Relaxed structures: Ia-3 Lu2O3(100) on Pmc21 ScAlN2(010) [wurtzite (10-10)]

1 cell of Lu2O3(100) on 6 of ScAlN2(010), with [010] along [001]; the film is strained by −2.7% and −3.6% in the plane and +3.3% along its normal. The learned potential PET-MAD placed the film on the substrate, for up to three pairs of terminations. DFT then relaxed up to 6 Å on each side of the interface, with the rest of the substrate held and the rest of the film rigid, and the same atoms of each slab alone.

The strained slab of Ia-3 Lu2O3(100) alone (64 Lu and 96 O atoms), relaxed in r2SCAN+rVV10:
160
Lattice="0 9.8678 0 -9.9652 0 0 0 0 38.4" pbc="T T F"
O -0.119 6.745 7.748
Lu -1.932 6.398 8.708
Lu -8.876 5.387 9.02
Lu -9.869 8.812 8.99
Lu -5.077 3.886 9.088
O -3.683 5.533 9.492
O -1.26 0.483 9.558
O -6.353 2.461 9.709
O -9.021 3.388 9.795
O -6.507 5.245 9.865
O -0.889 5.222 9.942
O -8.669 7.235 9.97
O -8.585 0.107 10.082
O -1.456 7.803 10.085
O -3.76 2.806 10.227
O -5.101 8.852 10.423
Lu -9.903 1.652 10.819
Lu -4.824 6.705 11.033
Lu -5.211 1.348 11.061
Lu -7.355 8.616 11.114
Lu -2.522 9.411 11.075
Lu -7.442 3.684 11.177
Lu -2.519 4.253 11.168
Lu -0.137 6.688 11.523
O -1.412 2.778 12.138
O -8.584 5.255 12.195
O -3.343 7.764 12.22
O -6.544 0.218 12.348
O -1.004 0.069 12.443
O -4.055 5.114 12.411
O -3.734 0.646 12.519
O -8.678 2.444 12.509
O -5.92 2.873 12.501
O -6.179 7.314 12.543
O -8.869 7.991 12.599
O -1.335 5.441 12.705
Lu -9.939 3.949 13.41
Lu -4.963 8.945 13.386
Lu -2.163 1.523 13.723
Lu -7.182 1.554 13.789
Lu -7.753 6.485 13.782
Lu -2.829 6.463 13.807
Lu -4.976 3.991 14.071
Lu -9.958 8.984 14.123
O -8.675 0.61 14.932
O -3.693 2.461 14.932
O -6.259 5.544 14.932
O -1.276 7.395 14.932
O -5.942 0.118 15.026
O -0.96 2.953 15.026
O -8.992 5.052 15.026
O -4.009 7.887 15.025
O -1.429 0.251 15.339
O -6.411 2.82 15.339
O -3.541 5.185 15.339
O -8.523 7.754 15.339
Lu -9.958 1.536 16.402
Lu -4.976 1.535 16.402
Lu -2.485 3.665 16.403
Lu -7.467 4.34 16.403
Lu -9.959 6.469 16.402
Lu -4.976 6.47 16.402
Lu -2.485 8.599 16.403
Lu -7.467 9.274 16.402
O -3.541 0.251 17.466
O -8.523 2.82 17.465
O -1.428 5.185 17.466
O -6.411 7.754 17.466
O -8.992 0.118 17.779
O -4.01 2.953 17.779
O -5.942 5.052 17.779
O -0.96 7.887 17.779
O -6.259 0.61 17.873
O -1.276 2.461 17.873
O -8.675 5.544 17.873
O -3.693 7.395 17.873
Lu -9.958 4.003 18.705
Lu -4.976 8.937 18.706
Lu -7.793 1.536 19.047
Lu -2.81 1.535 19.047
Lu -7.141 6.47 19.047
Lu -2.159 6.469 19.047
Lu -4.976 4.003 19.389
Lu -9.959 8.936 19.389
O -1.276 0.61 20.221
O -6.259 2.461 20.221
O -3.693 5.544 20.22
O -8.675 7.395 20.221
O -4.009 0.118 20.315
O -8.992 2.953 20.314
O -0.96 5.052 20.314
O -5.942 7.887 20.315
O -8.523 0.251 20.628
O -3.541 2.82 20.628
O -6.411 5.185 20.628
O -1.429 7.754 20.628
Lu -9.959 1.536 21.691
Lu -4.976 1.535 21.691
Lu -7.468 3.665 21.692
Lu -2.485 4.34 21.691
Lu -9.959 6.469 21.691
Lu -4.976 6.47 21.691
Lu -7.467 8.599 21.692
Lu -2.485 9.274 21.692
O -6.411 0.251 22.755
O -1.429 2.82 22.754
O -8.523 5.185 22.754
O -3.541 7.754 22.754
O -0.959 0.118 23.067
O -5.942 2.953 23.068
O -4.01 5.052 23.067
O -8.992 7.886 23.068
O -3.693 0.611 23.162
O -8.676 2.461 23.162
O -1.276 5.544 23.162
O -6.259 7.395 23.162
Lu -9.946 4.004 24.012
Lu -5 8.952 24.047
Lu -7.114 1.519 24.349
Lu -2.789 6.494 24.32
Lu -2.239 1.571 24.361
Lu -7.749 6.455 24.36
Lu -5.035 4.035 24.745
Lu -0.003 8.883 24.674
O -8.681 0.568 25.428
O -3.766 2.484 25.619
O -6.254 5.616 25.593
O -4.04 7.852 25.599
O -5.899 0.162 25.678
O -1 2.979 25.655
O -8.965 5.033 25.651
O -1.248 7.368 25.675
O -3.499 5.239 25.813
O -1.441 0.26 25.889
O -6.566 2.806 25.894
O -8.473 7.749 25.908
Lu -9.896 1.48 26.761
Lu -2.538 3.831 26.95
Lu -2.631 8.599 26.89
Lu -9.776 6.385 27.024
Lu -7.305 9.161 27.038
Lu -7.325 4.354 27.125
Lu -4.861 6.319 27.224
Lu -5.005 1.939 27.37
O -5.318 4.223 27.786
O -3.55 0.285 28.004
O -1.18 5.036 28.001
O -8.659 2.775 28.11
O -6.195 7.743 28.071
O -9.218 9.79 28.155
O -3.448 7.428 28.429
O -3.164 2.77 28.598
O -8.542 5.505 28.554
O -6.429 0.702 28.668
Lu -9.896 4.092 29.278
Lu -4.759 8.962 29.278
Lu -8.399 1.188 29.483
Lu -2.439 1.243 29.718
O -0.338 2.067 30.147
O -3.781 0.173 30.76

The strained slab of Ia-3 Lu2O3(100) alone (64 Lu and 96 O atoms), relaxed in r2SCAN+rVV10:
160
Lattice="0 9.8678 0 -9.9652 0 0 0 0 38.4" pbc="T T F"
O -8.385 2.462 7.548
O -6.23 4.973 7.549
Lu -9.243 1.168 8.755
Lu -7.308 3.718 8.751
Lu -5.376 6.269 8.755
Lu -2.327 8.654 9.156
O -1.125 0.495 9.64
O -3.53 6.945 9.642
O -5.913 2.308 9.895
O -8.703 5.128 9.895
O -6.351 7.656 9.927
O -8.269 9.649 9.926
O -8.71 2.389 10.344
O -5.907 5.048 10.345
O -1.068 7.651 10.361
O -3.586 9.656 10.361
Lu -7.161 1.143 11.134
Lu -7.456 6.293 11.135
Lu -4.897 8.283 11.273
Lu -9.721 9.021 11.273
Lu -2.303 1.125 11.356
Lu -5.067 3.466 11.367
Lu -9.55 3.971 11.366
Lu -2.35 6.313 11.356
O -0.93 2.52 12.325
O -3.722 4.917 12.324
O -8.803 7.509 12.381
O -5.815 9.796 12.381
O -3.65 2.212 12.61
O -1.003 5.225 12.609
O -6.405 2.628 12.705
O -8.213 4.808 12.705
O -3.295 7.596 12.662
O -1.357 9.709 12.662
O -8.552 0.344 12.751
O -6.066 7.092 12.751
Lu -2.326 3.718 13.524
Lu -7.309 8.652 13.574
Lu -5.147 1.248 13.909
Lu -0.129 1.252 13.907
Lu -9.471 6.189 13.909
Lu -4.523 6.184 13.908
Lu -7.309 3.718 14.293
Lu -2.326 8.652 14.279
O -3.609 0.326 15.084
O -8.592 2.177 15.084
O -6.026 5.26 15.084
O -1.043 7.111 15.084
O -1.36 2.668 15.178
O -3.293 4.767 15.178
O -8.275 7.603 15.178
O -6.342 9.702 15.178
O -5.874 2.536 15.491
O -8.744 4.901 15.491
O -3.762 7.469 15.491
O -0.891 9.835 15.491
Lu -7.309 1.251 16.555
Lu -2.326 1.252 16.555
Lu -9.8 3.381 16.555
Lu -4.818 4.056 16.555
Lu -7.309 6.186 16.555
Lu -2.326 6.184 16.555
Lu -9.8 8.315 16.555
Lu -4.817 8.99 16.555
O -3.762 2.536 17.618
O -0.891 4.901 17.618
O -5.874 7.47 17.618
O -8.744 9.834 17.618
O -8.275 2.669 17.931
O -6.343 4.768 17.931
O -1.36 7.602 17.931
O -3.292 9.702 17.931
O -6.026 0.326 18.026
O -1.044 2.177 18.025
O -3.609 5.26 18.026
O -8.592 7.111 18.026
Lu -2.326 3.718 18.858
Lu -7.309 8.652 18.858
Lu -9.474 1.251 19.199
Lu -4.492 1.251 19.2
Lu -5.143 6.185 19.199
Lu -0.161 6.185 19.199
Lu -7.309 3.718 19.541
Lu -2.326 8.652 19.541
O -1.043 0.326 20.373
O -6.026 2.177 20.373
O -8.592 5.26 20.373
O -3.609 7.111 20.373
O -3.293 2.669 20.467
O -1.36 4.768 20.467
O -6.342 7.602 20.467
O -8.275 9.701 20.467
O -8.744 2.535 20.78
O -5.874 4.901 20.78
O -0.891 7.47 20.78
O -3.762 9.835 20.78
Lu -7.309 1.251 21.843
Lu -2.326 1.252 21.843
Lu -4.818 3.381 21.844
Lu -9.8 4.056 21.844
Lu -7.309 6.185 21.843
Lu -2.326 6.185 21.843
Lu -4.818 8.315 21.844
Lu -9.8 8.989 21.844
O -0.891 2.536 22.907
O -3.761 4.901 22.907
O -8.744 7.47 22.907
O -5.874 9.834 22.907
O -6.343 2.668 23.22
O -8.275 4.768 23.22
O -3.293 7.603 23.22
O -1.36 9.702 23.22
O -8.592 0.326 23.314
O -3.609 2.177 23.314
O -1.043 5.26 23.314
O -6.026 7.111 23.314
Lu -2.328 3.719 24.134
Lu -7.31 8.652 24.154
Lu -5.104 1.245 24.517
Lu -0.159 1.252 24.509
Lu -9.514 6.193 24.517
Lu -4.495 6.186 24.51
Lu -2.327 8.653 24.84
Lu -7.308 3.721 24.881
O -3.552 0.354 25.69
O -1.426 2.631 25.729
O -3.225 4.809 25.73
O -1.095 7.089 25.69
O -8.63 2.209 25.811
O -5.985 5.229 25.813
O -8.277 7.598 25.784
O -6.341 9.709 25.781
O -3.839 7.516 26.046
O -0.813 9.793 26.048
O -5.904 2.523 26.093
O -8.713 4.916 26.095
Lu -7.293 1.147 27.1
Lu -0.081 3.472 27.08
Lu -4.573 3.966 27.081
Lu -7.323 6.293 27.101
Lu -9.88 8.285 27.195
Lu -4.738 9.027 27.195
Lu -2.161 1.127 27.333
Lu -2.494 6.311 27.33
O -3.74 2.37 28.108
O -0.918 5.066 28.107
O -6.02 7.617 28.119
O -8.597 9.693 28.124
O -0.928 2.324 28.579
O -3.728 5.119 28.581
O -1.383 7.685 28.558
O -3.276 9.621 28.563
O -6.093 0.494 28.803
O -8.515 6.948 28.814
Lu -7.305 8.657 29.311
Lu -4.266 1.168 29.713
Lu -0.391 6.275 29.709
Lu -2.33 3.723 29.757
O -3.43 2.448 30.95
O -1.237 4.997 30.955
